Relaxed crystal structures

NaGdTi2O6 (Cmc21), relaxed in r2SCAN:
{"group": "Cmc2_1", "cell": {"a": 7.708, "b": 10.826, "c": 5.493}, "sites": [["Gd", "4a", 0, 0.1022, 0.06], ["Na", "4a", 0, 0.6153, 0.0279], ["Ti", "8b", 0.256, 0.1332, 0.5227], ["O", "4a", 0, 0.1266, 0.481], ["O", "4a", 0, 0.6206, 0.4922], ["O", "8b", 0.2434, 0.2202, 0.188], ["O", "8b", 0.2217, 0.0257, 0.7862]]}

LiGdTi2O6 (Cmc21), relaxed in r2SCAN:
{"group": "Cmc2_1", "cell": {"a": 7.735, "b": 10.682, "c": 5.497}, "sites": [["Gd", "4a", 0, 0.1129, 0.06], ["Li", "4a", 0, 0.6785, 0.1113], ["Ti", "8b", 0.2555, 0.1298, 0.5217], ["O", "4a", 0, 0.1418, 0.4767], ["O", "4a", 0, 0.6383, 0.486], ["O", "8b", 0.254, 0.2192, 0.1821], ["O", "8b", 0.2114, 0.0229, 0.7826]]}

RbGdTi2O6 (Cmc21), relaxed in r2SCAN:
{"group": "Cmc2_1", "cell": {"a": 7.731, "b": 11.223, "c": 5.698}, "sites": [["Gd", "4a", 0, 0.0943, 0.06], ["Rb", "4a", 0, 0.6146, -0.0019], ["Ti", "8b", 0.2543, 0.1382, 0.5209], ["O", "4a", 0, 0.1256, 0.4673], ["O", "4a", 0, 0.6283, 0.4813], ["O", "8b", 0.2319, 0.2292, 0.2006], ["O", "8b", 0.2123, 0.0231, 0.7563]]}

TlGdTi2O6 (Cmc21), relaxed in r2SCAN:
{"group": "Cmc2_1", "cell": {"a": 7.604, "b": 11.581, "c": 5.834}, "sites": [["Gd", "4a", 0, 0.0846, 0.06], ["Tl", "4a", 0, 0.6009, 0.0094], ["Ti", "8b", 0.2515, 0.1489, 0.5285], ["O", "4a", 0, 0.127, 0.4488], ["O", "4a", 0, 0.6326, 0.4821], ["O", "8b", 0.2372, 0.2218, 0.1951], ["O", "8b", 0.2038, 0.0363, 0.7495]]}

GdAgTi2O6 (Cmc21), relaxed in r2SCAN:
{"group": "Cmc2_1", "cell": {"a": 7.732, "b": 10.841, "c": 5.531}, "sites": [["Gd", "4a", 0, 0.1031, 0.06], ["Ag", "4a", 0, 0.6082, 0.0155], ["Ti", "8b", 0.2546, 0.1341, 0.5233], ["O", "4a", 0, 0.1259, 0.4761], ["O", "4a", 0, 0.6269, 0.4968], ["O", "8b", 0.2469, 0.2193, 0.1864], ["O", "8b", 0.2177, 0.026, 0.783]]}

RbGdHf2O6 (Cmc21), relaxed in r2SCAN:
{"group": "Cmc2_1", "cell": {"a": 8.244, "b": 11.543, "c": 5.782}, "sites": [["Gd", "4a", 0, 0.0885, 0.07], ["Rb", "4a", 0, 0.6245, -0.0154], ["Hf", "8b", 0.2558, 0.1322, 0.4995], ["O", "4a", 0, 0.1223, 0.4824], ["O", "4a", 0, 0.6147, 0.4705], ["O", "8b", 0.2177, 0.2203, 0.1859], ["O", "8b", 0.2067, 0.0218, 0.7796]]}

RbGdTi2O6 (Cmc21), relaxed in HSE06:
{"group": "Cmc2_1", "cell": {"a": 7.545, "b": 11.664, "c": 5.837}, "sites": [["Gd", "4a", 0, 0.081, 0.06], ["Rb", "4a", 0, 0.6018, 0.0037], ["Ti", "8b", 0.2523, 0.1504, 0.5282], ["O", "4a", 0, 0.1262, 0.4459], ["O", "4a", 0, 0.631, 0.4861], ["O", "8b", 0.2373, 0.2233, 0.1964], ["O", "8b", 0.2059, 0.0379, 0.746]]}
